Relaxed structures from a DFT study of these cases:
- a 2-atom Ru cluster on bare IrO2(110)
- a single Ru adatom on bare IrO2(110)
- a 3-atom Ru cluster on bare IrO2(110)
- a 4-atom Ru cluster on bare IrO2(110)
- a 5-atom Ru cluster on bare IrO2(110)
- a 6-atom Ru cluster on bare IrO2(110)

They can include metastable forms and reference structures, such as a clean host or a free molecule. Learned potentials proposed many of the starting structures, and made any amorphous part.

A slab (Ir36O72Ru2, net moment 3.1 μB), relaxed in RPBE with the first 36 atoms held:
110
Lattice="11.395 0 0 -4.3741 10.5221 0 0 0 27.2" pbc="T T F"
O 0 0 2
O 8.767 1.754 2
O 6.139 3.507 2
O 3.51 5.261 2
O 0.882 7.015 2
O -1.746 8.768 2
O 2.398 0.748 3.21
Ir 4.383 0.877 3.21
Ir 10.081 0.877 3.21
O 6.369 1.006 3.21
O -0.23 2.501 3.21
Ir 1.755 2.63 3.21
Ir 7.453 2.63 3.21
O 3.741 2.76 3.21
O 8.536 4.255 3.21
Ir -0.873 4.384 3.21
Ir 4.824 4.384 3.21
O 1.112 4.514 3.21
O 5.908 6.008 3.21
Ir 2.196 6.138 3.21
Ir 7.894 6.138 3.21
O -1.516 6.267 3.21
O 3.28 7.762 3.21
Ir -0.432 7.892 3.21
Ir 5.266 7.892 3.21
O 7.251 8.021 3.21
O 0.652 9.516 3.21
Ir -3.06 9.645 3.21
Ir 2.638 9.645 3.21
O 4.623 9.775 3.21
O 0 0 4.419
O 8.767 1.754 4.419
O 6.139 3.507 4.419
O 3.51 5.261 4.419
O 0.882 7.015 4.419
O -1.746 8.768 4.419
O 4.265 0.674 5.178
O 1.62 2.42 5.176
O -1.016 4.178 5.176
O 7.752 5.95 5.178
O 5.116 7.679 5.184
O 2.499 9.425 5.184
O 6.745 1.556 6.339
O 4.116 3.316 6.336
O 1.484 5.071 6.339
O -1.147 6.827 6.336
O 7.614 8.579 6.339
O 4.992 10.327 6.346
Ir 3.034 1.702 6.415
Ir 8.728 1.691 6.43
Ir 6.103 3.44 6.434
Ir 0.408 3.458 6.422
Ir 3.471 5.197 6.439
Ir 9.174 5.208 6.415
Ir 0.838 6.954 6.439
Ir 6.532 6.957 6.431
Ir -1.795 8.71 6.434
Ir 3.91 8.706 6.439
Ir 1.289 10.456 6.431
Ir 6.978 10.462 6.43
O 1.946 0.075 6.511
O -0.68 1.827 6.482
O 8.089 3.58 6.511
O 5.459 5.328 6.532
O 2.826 7.081 6.535
O 0.196 8.839 6.532
O 4.445 0.963 7.677
O 1.812 2.675 7.659
O -0.854 4.454 7.659
O 7.95 6.228 7.677
O 5.313 7.965 7.705
O 2.688 9.717 7.705
O 8.632 1.586 8.436
O 6.023 3.337 8.449
O -1.859 8.596 8.449
O 6.918 10.333 8.436
O 3.419 5.118 8.452
O 0.785 6.875 8.452
O -0.315 2.374 9.262
Ir 4.31 0.761 9.633
Ir 7.815 6.025 9.633
O 2.336 0.615 9.667
Ir 9.995 0.748 9.654
Ir 1.637 2.49 9.733
Ir 7.35 2.539 9.732
O 8.438 4.147 9.667
Ir -0.957 4.221 9.733
Ir 4.734 4.262 9.74
O 5.831 5.89 9.694
Ir 2.111 6.009 9.728
O 3.195 7.635 9.707
Ir -0.51 7.761 9.74
Ir 5.179 7.769 9.67
O 0.572 9.398 9.694
Ir -3.105 9.515 9.732
Ir 2.558 9.518 9.67
O 1.023 4.38 9.812
O 6.289 0.879 9.894
O 3.644 2.626 9.906
O -1.602 6.127 9.907
O 7.164 7.898 9.894
O 4.533 9.64 9.947
O 6.096 3.449 10.942
O 3.448 5.179 10.934
O 0.831 6.925 10.934
O -1.783 8.706 10.942
O -0.012 0.064 11.046
O 8.829 1.767 11.046
Ru 0.643 1.724 11.869
Ru 10.114 3.006 11.868

A slab (Ir36O72Ru2, net moment 2.4 μB), relaxed in PBEsol with the first 36 atoms held:
110
Lattice="11.395 0 0 -4.3741 10.5221 0 0 0 27.2" pbc="T T F"
O 0 0 2
O 8.767 1.754 2
O 6.139 3.507 2
O 3.51 5.261 2
O 0.882 7.015 2
O -1.746 8.768 2
O 2.398 0.748 3.21
Ir 4.383 0.877 3.21
Ir 10.081 0.877 3.21
O 6.369 1.006 3.21
O -0.23 2.501 3.21
Ir 1.755 2.63 3.21
Ir 7.453 2.63 3.21
O 3.741 2.76 3.21
O 8.536 4.255 3.21
Ir -0.873 4.384 3.21
Ir 4.824 4.384 3.21
O 1.112 4.514 3.21
O 5.908 6.008 3.21
Ir 2.196 6.138 3.21
Ir 7.894 6.138 3.21
O -1.516 6.267 3.21
O 3.28 7.762 3.21
Ir -0.432 7.892 3.21
Ir 5.266 7.892 3.21
O 7.251 8.021 3.21
O 0.652 9.516 3.21
Ir -3.06 9.645 3.21
Ir 2.638 9.645 3.21
O 4.623 9.775 3.21
O 0 0 4.419
O 8.767 1.754 4.419
O 6.139 3.507 4.419
O 3.51 5.261 4.419
O 0.882 7.015 4.419
O -1.746 8.768 4.419
O 4.255 0.66 5.135
O 1.613 2.413 5.134
O -1.02 4.169 5.134
O 7.743 5.936 5.135
O 5.105 7.663 5.139
O 2.488 9.409 5.139
O 6.74 1.549 6.271
Ir 3.028 1.688 6.332
O 4.111 3.308 6.27
Ir 0.399 3.445 6.339
O 1.479 5.063 6.272
Ir 9.164 5.198 6.332
O -1.152 6.819 6.27
Ir 6.524 6.946 6.346
O 7.609 8.572 6.271
O 4.987 10.319 6.278
Ir 1.281 10.444 6.346
O 1.937 0.059 6.442
Ir 8.72 1.68 6.364
O -0.691 1.811 6.403
Ir 6.094 3.429 6.368
O 8.078 3.565 6.442
Ir 3.463 5.186 6.371
Ir 0.831 6.942 6.371
Ir -1.802 8.697 6.368
Ir 3.902 8.694 6.352
Ir 6.971 10.451 6.364
O 5.448 5.314 6.461
O 2.816 7.067 6.463
O 0.187 8.824 6.461
O 4.444 0.958 7.549
O 1.803 2.662 7.537
O -0.863 4.441 7.537
O 7.946 6.224 7.549
O 5.309 7.961 7.572
O 2.685 9.712 7.572
O 8.617 1.571 8.316
O 6.007 3.32 8.327
O 3.407 5.1 8.328
O 0.773 6.857 8.328
O -1.869 8.575 8.327
O 6.909 10.313 8.316
O -0.334 2.345 9.068
O 2.321 0.582 9.516
Ir 4.287 0.726 9.464
Ir 9.971 0.712 9.48
Ir 1.616 2.461 9.543
O 8.413 4.12 9.516
Ir -0.976 4.19 9.544
O 5.811 5.863 9.538
Ir 7.792 5.99 9.464
O 3.177 7.608 9.548
Ir 5.157 7.735 9.494
O 0.555 9.37 9.538
Ir 2.535 9.485 9.494
Ir 7.326 2.505 9.56
Ir 4.711 4.23 9.565
O 1.003 4.349 9.595
Ir 2.091 5.979 9.552
Ir -0.531 7.727 9.565
Ir -3.127 9.48 9.56
O 6.264 0.845 9.683
O 3.616 2.594 9.698
O -1.621 6.088 9.698
O 7.142 7.862 9.684
O 4.509 9.604 9.736
O 6.061 3.405 10.729
O 3.419 5.137 10.72
O 0.803 6.882 10.72
O -1.811 8.657 10.729
O 11.368 0.02 10.815
O 8.794 1.736 10.815
Ru 0.588 1.684 11.594
Ru 10.098 2.939 11.593

A slab (Ir36O72Ru3, net moment 3.5 μB), relaxed in r2SCAN+rVV10 with the first 36 atoms held:
111
Lattice="11.395 0 0 -4.3741 10.5221 0 0 0 27.2" pbc="T T F"
O 0 0 2
O 8.767 1.754 2
O 6.139 3.507 2
O 3.51 5.261 2
O 0.882 7.015 2
O -1.746 8.768 2
O 2.398 0.748 3.21
Ir 4.383 0.877 3.21
Ir 10.081 0.877 3.21
O 6.369 1.006 3.21
O -0.23 2.501 3.21
Ir 1.755 2.63 3.21
Ir 7.453 2.63 3.21
O 3.741 2.76 3.21
O 8.536 4.255 3.21
Ir -0.873 4.384 3.21
Ir 4.824 4.384 3.21
O 1.112 4.514 3.21
O 5.908 6.008 3.21
Ir 2.196 6.138 3.21
Ir 7.894 6.138 3.21
O -1.516 6.267 3.21
O 3.28 7.762 3.21
Ir -0.432 7.892 3.21
Ir 5.266 7.892 3.21
O 7.251 8.021 3.21
O 0.652 9.516 3.21
Ir -3.06 9.645 3.21
Ir 2.638 9.645 3.21
O 4.623 9.775 3.21
O 0 0 4.419
O 8.767 1.754 4.419
O 6.139 3.507 4.419
O 3.51 5.261 4.419
O 0.882 7.015 4.419
O -1.746 8.768 4.419
O 4.293 0.763 5.134
O 1.686 2.505 5.134
O -0.912 4.274 5.123
O 7.827 6.021 5.121
O 5.183 7.784 5.12
O 2.551 9.567 5.123
O 6.756 1.595 6.334
O 4.13 3.344 6.335
O 1.507 5.097 6.334
Ir 9.199 5.227 6.323
O -1.119 6.852 6.314
Ir 6.556 6.979 6.33
O 7.641 8.606 6.323
Ir 3.924 8.747 6.322
O 5.011 10.365 6.314
O 1.963 0.096 6.422
Ir 3.048 1.722 6.367
Ir 8.745 1.722 6.372
O -0.663 1.851 6.405
Ir 0.432 3.469 6.351
Ir 6.115 3.474 6.372
O 8.106 3.605 6.404
Ir 3.488 5.226 6.372
O 5.471 5.353 6.372
Ir 0.862 6.982 6.372
O 2.845 7.115 6.403
Ir -1.764 8.736 6.365
O 0.217 8.867 6.405
Ir 1.292 10.499 6.351
Ir 6.997 10.494 6.366
O 7.946 6.136 7.524
O 5.243 7.939 7.523
O 4.406 0.915 7.599
O 1.782 2.666 7.6
O -0.838 4.423 7.556
O 2.661 9.693 7.555
O 8.722 1.66 8.338
O 6.077 3.384 8.338
O 3.42 5.157 8.337
O 0.813 6.937 8.338
O -1.747 8.734 8.319
O 6.989 10.507 8.32
O 5.855 5.929 9.12
O 7.21 7.96 9.347
Ir 4.347 0.825 9.533
Ir 1.721 2.577 9.533
Ir -0.909 4.31 9.473
Ir 4.784 4.324 9.522
Ir 7.825 6.043 9.494
Ir 5.204 7.792 9.493
Ir 2.583 9.584 9.472
Ir -3.055 9.652 9.501
Ir 10.023 0.784 9.591
O -0.266 2.425 9.6
Ir 7.442 2.55 9.578
O 8.509 4.179 9.558
Ir 2.126 6.097 9.578
O 3.22 7.707 9.556
Ir -0.495 7.803 9.59
O 0.596 9.454 9.599
O 2.375 0.713 9.659
O 6.329 0.937 9.663
O 1.064 4.45 9.663
O -1.563 6.175 9.654
O 4.556 9.696 9.653
O 3.702 2.702 9.755
O 8.754 1.712 10.76
O 6.211 3.628 10.827
O 3.594 5.374 10.827
O 0.85 6.988 10.759
O -1.928 8.628 10.789
O 6.961 10.297 10.791
Ru 7.216 7.978 11.251
Ru 6.805 5.333 11.714
Ru 4.94 6.58 11.714

A slab (Ir36O72Ru3, net moment 2.8 μB), relaxed in r2SCAN+rVV10 with the first 36 atoms held:
111
Lattice="11.395 0 0 -4.3741 10.5221 0 0 0 27.2" pbc="T T F"
O 0 0 2
O 8.767 1.754 2
O 6.139 3.507 2
O 3.51 5.261 2
O 0.882 7.015 2
O -1.746 8.768 2
O 2.398 0.748 3.21
Ir 4.383 0.877 3.21
Ir 10.081 0.877 3.21
O 6.369 1.006 3.21
O -0.23 2.501 3.21
Ir 1.755 2.63 3.21
Ir 7.453 2.63 3.21
O 3.741 2.76 3.21
O 8.536 4.255 3.21
Ir -0.873 4.384 3.21
Ir 4.824 4.384 3.21
O 1.112 4.514 3.21
O 5.908 6.008 3.21
Ir 2.196 6.138 3.21
Ir 7.894 6.138 3.21
O -1.516 6.267 3.21
O 3.28 7.762 3.21
Ir -0.432 7.892 3.21
Ir 5.266 7.892 3.21
O 7.251 8.021 3.21
O 0.652 9.516 3.21
Ir -3.06 9.645 3.21
Ir 2.638 9.645 3.21
O 4.623 9.775 3.21
O 0 0 4.419
O 8.767 1.754 4.419
O 6.139 3.507 4.419
O 3.51 5.261 4.419
O 0.882 7.015 4.419
O -1.746 8.768 4.419
O 4.517 1.045 5.124
O 1.887 2.81 5.119
O -0.757 4.569 5.115
O 8.002 6.339 5.121
O 5.397 8.106 5.128
O 2.777 9.845 5.129
Ir 5.752 0.067 6.347
O 2.036 0.198 6.268
Ir 3.114 1.82 6.33
O -0.596 1.955 6.266
Ir 0.484 3.571 6.324
O 8.167 3.71 6.259
Ir -2.145 5.329 6.321
O 5.537 5.467 6.278
Ir 6.621 7.094 6.343
O 2.918 7.216 6.285
O 0.296 8.962 6.289
Ir 0.052 0.076 6.369
O 6.83 1.699 6.446
Ir 8.816 1.831 6.366
O 4.197 3.448 6.438
Ir 6.184 3.585 6.362
O 1.572 5.198 6.388
Ir 3.555 5.334 6.37
O -1.054 6.952 6.439
Ir 0.936 7.08 6.372
Ir -1.69 8.841 6.369
Ir 4.001 8.843 6.354
O 7.715 8.715 6.452
O 5.086 10.47 6.456
O 1.738 2.571 7.532
O -0.926 4.348 7.516
O 7.844 6.066 7.544
O 4.345 0.816 7.556
O 5.225 7.836 7.578
O 2.601 9.589 7.582
O 0.118 0.185 8.321
O 8.884 1.931 8.318
O 6.281 3.693 8.312
O 3.663 5.456 8.336
O 1.03 7.221 8.349
O -1.617 8.991 8.32
O 1.196 4.691 8.994
Ir 8.008 6.33 9.442
Ir 4.497 1.068 9.457
Ir 10.195 1.058 9.549
O 6.486 1.187 9.496
Ir 1.863 2.859 9.53
O 3.883 2.943 9.495
Ir -0.741 4.572 9.521
O -1.419 6.474 9.475
Ir 5.377 8.079 9.487
O 7.367 8.21 9.497
Ir 2.751 9.828 9.489
O 4.735 9.957 9.524
O -0.119 2.686 9.577
Ir 7.586 2.809 9.556
Ir 5.003 4.552 9.553
O 6.042 6.199 9.645
Ir 2.31 6.297 9.552
Ir -0.348 8.109 9.564
Ir -2.95 9.848 9.562
O 2.512 0.966 9.7
O 8.659 4.447 9.665
O 3.393 7.952 9.746
O 0.765 9.711 9.668
O 0.088 0.163 10.727
O 8.874 1.907 10.725
O 6.249 3.638 10.727
O -1.681 8.91 10.732
O 3.706 5.462 10.855
O 0.917 7.115 10.861
Ru 2.231 4.331 11.38
Ru 0.098 5.461 11.549
Ru 0.735 3.878 13.099

A slab (Ir36O72Ru3, net moment 5.7 μB), relaxed in r2SCAN+rVV10 with the first 36 atoms held:
111
Lattice="11.395 0 0 -4.3741 10.5221 0 0 0 27.2" pbc="T T F"
O 0 0 2
O 8.767 1.754 2
O 6.139 3.507 2
O 3.51 5.261 2
O 0.882 7.015 2
O -1.746 8.768 2
O 2.398 0.748 3.21
Ir 4.383 0.877 3.21
Ir 10.081 0.877 3.21
O 6.369 1.006 3.21
O -0.23 2.501 3.21
Ir 1.755 2.63 3.21
Ir 7.453 2.63 3.21
O 3.741 2.76 3.21
O 8.536 4.255 3.21
Ir -0.873 4.384 3.21
Ir 4.824 4.384 3.21
O 1.112 4.514 3.21
O 5.908 6.008 3.21
Ir 2.196 6.138 3.21
Ir 7.894 6.138 3.21
O -1.516 6.267 3.21
O 3.28 7.762 3.21
Ir -0.432 7.892 3.21
Ir 5.266 7.892 3.21
O 7.251 8.021 3.21
O 0.652 9.516 3.21
Ir -3.06 9.645 3.21
Ir 2.638 9.645 3.21
O 4.623 9.775 3.21
O 0 0 4.419
O 8.767 1.754 4.419
O 6.139 3.507 4.419
O 3.51 5.261 4.419
O 0.882 7.015 4.419
O -1.746 8.768 4.419
O 4.513 1.088 5.13
O 1.901 2.832 5.13
O -0.748 4.532 5.123
O 8.012 6.308 5.122
O 5.377 8.066 5.122
O 2.727 9.818 5.123
Ir 5.726 0.064 6.348
O 2.025 0.19 6.29
O -0.6 1.938 6.29
Ir 0.49 3.558 6.348
O 8.164 3.695 6.285
Ir -2.142 5.313 6.327
O 5.536 5.451 6.289
Ir 6.619 7.074 6.337
O 2.906 7.204 6.285
Ir 3.982 8.83 6.327
O 0.274 8.959 6.29
Ir 0.04 0.061 6.365
O 6.82 1.682 6.437
Ir 3.108 1.813 6.359
Ir 8.808 1.814 6.368
O 4.193 3.438 6.448
Ir 6.179 3.564 6.366
O 1.563 5.19 6.437
Ir 3.547 5.321 6.366
O -1.06 6.94 6.421
Ir 0.922 7.076 6.368
O 7.705 8.702 6.398
Ir -1.705 8.829 6.365
O 5.069 10.454 6.422
O 7.93 6.117 7.531
O 5.233 7.917 7.531
O 4.33 0.8 7.587
O 1.705 2.552 7.587
O -0.925 4.295 7.555
O 2.575 9.564 7.556
O 0.093 0.177 8.323
O 8.852 1.902 8.329
O 6.215 3.593 8.318
O 3.56 5.365 8.318
O 0.986 7.151 8.329
O -1.619 8.923 8.323
O 7.348 8.167 9.187
O 5.981 6.118 9.287
Ir 4.468 1.007 9.51
Ir 1.842 2.759 9.51
Ir -0.779 4.521 9.465
Ir 4.882 4.471 9.506
Ir 7.979 6.298 9.511
Ir 5.38 8.032 9.511
Ir -2.969 9.783 9.502
Ir 2.727 9.785 9.466
Ir 10.14 1.028 9.564
O 6.454 1.145 9.562
O -0.145 2.64 9.643
Ir 7.552 2.784 9.575
O 3.814 2.87 9.624
O 8.637 4.402 9.645
O 1.208 4.646 9.561
Ir 2.3 6.289 9.575
O -1.411 6.393 9.556
O 3.376 7.912 9.645
Ir -0.316 8.005 9.563
O 0.746 9.649 9.643
O 4.698 9.92 9.558
O 2.486 0.879 9.71
O 8.828 1.863 10.745
O 0.959 7.114 10.745
O 6.251 3.766 10.751
O 3.706 5.465 10.752
O -1.77 8.757 10.801
O 7.02 10.498 10.803
Ru 6.073 6.258 11.445
Ru -3.088 7.552 11.759
Ru 6.411 8.818 11.758

A slab (Ir36O72Ru3, net moment 3 μB), relaxed in r2SCAN+rVV10 with the first 36 atoms held:
111
Lattice="11.395 0 0 -4.3741 10.5221 0 0 0 27.2" pbc="T T F"
O 0 0 2
O 8.767 1.754 2
O 6.139 3.507 2
O 3.51 5.261 2
O 0.882 7.015 2
O -1.746 8.768 2
O 2.398 0.748 3.21
Ir 4.383 0.877 3.21
Ir 10.081 0.877 3.21
O 6.369 1.006 3.21
O -0.23 2.501 3.21
Ir 1.755 2.63 3.21
Ir 7.453 2.63 3.21
O 3.741 2.76 3.21
O 8.536 4.255 3.21
Ir -0.873 4.384 3.21
Ir 4.824 4.384 3.21
O 1.112 4.514 3.21
O 5.908 6.008 3.21
Ir 2.196 6.138 3.21
Ir 7.894 6.138 3.21
O -1.516 6.267 3.21
O 3.28 7.762 3.21
Ir -0.432 7.892 3.21
Ir 5.266 7.892 3.21
O 7.251 8.021 3.21
O 0.652 9.516 3.21
Ir -3.06 9.645 3.21
Ir 2.638 9.645 3.21
O 4.623 9.775 3.21
O 0 0 4.419
O 8.767 1.754 4.419
O 6.139 3.507 4.419
O 3.51 5.261 4.419
O 0.882 7.015 4.419
O -1.746 8.768 4.419
O 4.247 0.659 5.13
O 1.66 2.45 5.125
O -0.984 4.199 5.12
O 7.778 5.968 5.117
O 5.134 7.739 5.118
O 2.485 9.445 5.128
O 6.739 1.559 6.284
O 4.118 3.312 6.279
Ir 0.409 3.449 6.33
O 1.486 5.071 6.277
Ir 9.172 5.196 6.329
O -1.146 6.822 6.292
Ir 6.534 6.96 6.315
O 7.623 8.578 6.283
Ir 3.899 8.717 6.339
O 4.991 10.335 6.286
Ir 3.037 1.687 6.35
Ir 8.725 1.689 6.365
O -0.677 1.822 6.43
Ir 6.098 3.441 6.362
O 8.084 3.57 6.389
Ir 3.47 5.194 6.363
O 5.453 5.33 6.42
Ir 0.842 6.954 6.364
O 2.827 7.083 6.438
Ir -1.789 8.705 6.38
Ir 1.279 10.46 6.359
Ir 6.98 10.458 6.368
O 1.946 0.067 6.454
O 0.195 8.835 6.458
O -0.822 4.411 7.535
O 7.863 6.147 7.521
O 5.316 7.98 7.536
O 4.429 0.945 7.592
O 1.823 2.72 7.56
O 2.689 9.725 7.583
O 8.663 1.565 8.324
O 6.003 3.328 8.316
O 3.387 5.086 8.315
O 0.818 6.895 8.315
O -1.843 8.62 8.348
O 6.932 10.359 8.327
O 8.44 4.102 9.096
Ir 5.147 7.751 9.435
Ir 4.293 0.733 9.515
O -0.296 2.319 9.497
Ir 1.67 2.464 9.465
Ir 7.357 2.495 9.505
Ir -0.983 4.197 9.527
Ir 4.7 4.255 9.548
O 5.783 5.873 9.456
Ir 7.769 5.961 9.473
O 3.174 7.624 9.513
Ir -0.47 7.767 9.541
Ir 2.535 9.512 9.501
O 2.31 0.581 9.579
Ir 10.016 0.714 9.562
Ir 2.098 5.982 9.559
O -1.601 6.099 9.641
O 7.112 7.865 9.621
O 0.569 9.392 9.608
Ir -3.186 9.468 9.584
O 4.523 9.63 9.645
O 6.275 0.869 9.729
O 3.643 2.613 9.662
O 1.016 4.345 9.675
O 3.452 5.18 10.726
O 0.811 6.879 10.738
O 6.944 10.402 10.749
O 8.77 1.79 10.816
O 6.161 3.548 10.797
O -1.92 8.425 10.837
Ru -2.172 6.461 11.499
Ru 9.427 3.498 11.662
Ru 7.522 4.759 11.71

A slab (Ir36O72Ru3, net moment 1.2 μB), relaxed in r2SCAN+rVV10 with the first 36 atoms held:
111
Lattice="11.395 0 0 -4.3741 10.5221 0 0 0 27.2" pbc="T T F"
O 0 0 2
O 8.767 1.754 2
O 6.139 3.507 2
O 3.51 5.261 2
O 0.882 7.015 2
O -1.746 8.768 2
O 2.398 0.748 3.21
Ir 4.383 0.877 3.21
Ir 10.081 0.877 3.21
O 6.369 1.006 3.21
O -0.23 2.501 3.21
Ir 1.755 2.63 3.21
Ir 7.453 2.63 3.21
O 3.741 2.76 3.21
O 8.536 4.255 3.21
Ir -0.873 4.384 3.21
Ir 4.824 4.384 3.21
O 1.112 4.514 3.21
O 5.908 6.008 3.21
Ir 2.196 6.138 3.21
Ir 7.894 6.138 3.21
O -1.516 6.267 3.21
O 3.28 7.762 3.21
Ir -0.432 7.892 3.21
Ir 5.266 7.892 3.21
O 7.251 8.021 3.21
O 0.652 9.516 3.21
Ir -3.06 9.645 3.21
Ir 2.638 9.645 3.21
O 4.623 9.775 3.21
O 0 0 4.419
O 8.767 1.754 4.419
O 6.139 3.507 4.419
O 3.51 5.261 4.419
O 0.882 7.015 4.419
O -1.746 8.768 4.419
O 4.271 0.671 5.12
O 1.629 2.43 5.114
O -1.013 4.192 5.117
O 7.756 5.964 5.123
O 5.121 7.686 5.128
O 2.502 9.424 5.127
O 6.743 1.55 6.278
Ir 3.029 1.689 6.32
O 4.111 3.306 6.257
Ir 0.4 3.447 6.322
O 1.478 5.06 6.262
Ir 9.165 5.197 6.329
O -1.153 6.818 6.265
Ir 6.526 6.95 6.346
O 7.608 8.577 6.288
O 4.987 10.324 6.287
Ir 1.284 10.445 6.342
O 1.939 0.066 6.44
Ir 8.725 1.684 6.372
O -0.686 1.821 6.391
Ir 6.095 3.432 6.362
O 8.082 3.57 6.439
Ir 3.462 5.186 6.364
O 5.449 5.318 6.447
Ir 0.831 6.941 6.366
Ir -1.8 8.698 6.367
Ir 3.904 8.696 6.353
Ir 6.969 10.46 6.374
O 2.818 7.069 6.455
O 0.19 8.825 6.452
O 4.445 0.965 7.545
O 1.814 2.676 7.517
O -0.848 4.456 7.532
O 7.943 6.217 7.556
O 5.311 7.961 7.581
O 2.687 9.714 7.579
O 8.62 1.567 8.338
O 5.998 3.326 8.31
O 3.395 5.087 8.316
O 0.767 6.834 8.319
O -1.871 8.551 8.318
O 6.88 10.322 8.35
O -0.312 2.33 8.992
Ir 4.272 0.69 9.439
O 2.304 0.546 9.466
Ir 1.626 2.447 9.524
O 8.397 4.078 9.489
Ir -0.98 4.161 9.532
O 5.793 5.832 9.486
Ir 2.084 5.962 9.545
Ir 7.781 5.953 9.454
O 3.17 7.585 9.509
Ir 5.153 7.715 9.487
O 0.538 9.331 9.486
Ir 2.529 9.462 9.485
Ir 9.972 0.724 9.554
O 6.239 0.821 9.646
Ir 7.277 2.469 9.551
Ir 4.695 4.211 9.552
O 1.003 4.335 9.576
Ir -0.54 7.694 9.557
Ir -3.14 9.432 9.562
O 3.622 2.574 9.66
O -1.627 6.056 9.694
O 7.14 7.831 9.667
O 4.511 9.59 9.751
O 6.036 3.387 10.724
O 3.408 5.116 10.721
O 0.799 6.861 10.722
O -1.807 8.634 10.728
O 8.572 1.559 10.859
O 6.982 10.41 10.865
Ru 10.033 2.704 11.388
Ru 0.773 1.542 11.539
Ru 0.123 3.074 13.122

A slab (Ir36O72Ru3, net moment 3.5 μB), relaxed in RPBE with the first 36 atoms held:
111
Lattice="11.395 0 0 -4.3741 10.5221 0 0 0 27.2" pbc="T T F"
O 0 0 2
O 8.767 1.754 2
O 6.139 3.507 2
O 3.51 5.261 2
O 0.882 7.015 2
O -1.746 8.768 2
O 2.398 0.748 3.21
Ir 4.383 0.877 3.21
Ir 10.081 0.877 3.21
O 6.369 1.006 3.21
O -0.23 2.501 3.21
Ir 1.755 2.63 3.21
Ir 7.453 2.63 3.21
O 3.741 2.76 3.21
O 8.536 4.255 3.21
Ir -0.873 4.384 3.21
Ir 4.824 4.384 3.21
O 1.112 4.514 3.21
O 5.908 6.008 3.21
Ir 2.196 6.138 3.21
Ir 7.894 6.138 3.21
O -1.516 6.267 3.21
O 3.28 7.762 3.21
Ir -0.432 7.892 3.21
Ir 5.266 7.892 3.21
O 7.251 8.021 3.21
O 0.652 9.516 3.21
Ir -3.06 9.645 3.21
Ir 2.638 9.645 3.21
O 4.623 9.775 3.21
O 0 0 4.419
O 8.767 1.754 4.419
O 6.139 3.507 4.419
O 3.51 5.261 4.419
O 0.882 7.015 4.419
O -1.746 8.768 4.419
O 4.248 0.663 5.188
O 1.651 2.44 5.18
O -1 4.179 5.178
O 7.763 5.941 5.175
O 5.128 7.723 5.17
O 2.486 9.446 5.184
O 4.123 3.318 6.348
O 1.491 5.079 6.344
O 6.743 1.566 6.353
Ir 3.045 1.695 6.438
Ir 8.731 1.699 6.433
Ir 0.415 3.459 6.419
Ir 6.105 3.451 6.43
Ir 3.477 5.204 6.43
Ir 9.181 5.207 6.422
O -1.141 6.83 6.358
Ir 0.847 6.965 6.433
Ir 6.542 6.97 6.403
O 7.628 8.585 6.351
Ir 3.904 8.726 6.424
O 4.995 10.341 6.352
Ir 1.285 10.471 6.447
Ir 6.987 10.468 6.436
O 1.954 0.078 6.531
O -0.671 1.833 6.508
O 8.092 3.581 6.476
O 5.461 5.34 6.498
O 2.835 7.094 6.514
Ir -1.783 8.715 6.45
O 0.202 8.847 6.533
O 4.427 0.939 7.722
O 1.828 2.722 7.684
O -0.809 4.425 7.664
O 7.873 6.165 7.657
O 5.319 7.993 7.658
O 2.687 9.723 7.709
O 8.676 1.586 8.448
O 6.02 3.351 8.441
O 3.405 5.111 8.441
O 0.833 6.927 8.441
O -1.823 8.651 8.476
O 6.953 10.388 8.456
O 8.464 4.132 9.282
Ir 1.695 2.499 9.645
O 5.802 5.911 9.639
Ir 5.168 7.79 9.604
Ir 4.317 0.77 9.71
Ir 10.038 0.751 9.741
O -0.273 2.353 9.683
Ir 7.382 2.53 9.679
Ir -0.962 4.223 9.714
Ir 4.723 4.29 9.724
Ir 2.117 6.015 9.739
Ir 7.789 5.998 9.655
O 3.195 7.66 9.715
Ir -0.446 7.805 9.719
Ir 2.557 9.55 9.689
O 2.334 0.619 9.794
O -1.576 6.133 9.828
O 7.129 7.901 9.826
O 0.592 9.429 9.82
Ir -3.161 9.508 9.765
O 6.3 0.906 9.947
O 3.666 2.645 9.884
O 1.036 4.373 9.885
O 4.542 9.665 9.86
O 3.477 5.215 10.935
O 8.805 1.835 11.022
O 6.188 3.599 11.011
O 0.837 6.918 10.951
O 6.966 10.441 10.963
O -1.886 8.482 11.06
Ru -2.136 6.485 11.709
Ru 9.445 3.545 11.952
Ru 7.554 4.797 11.966
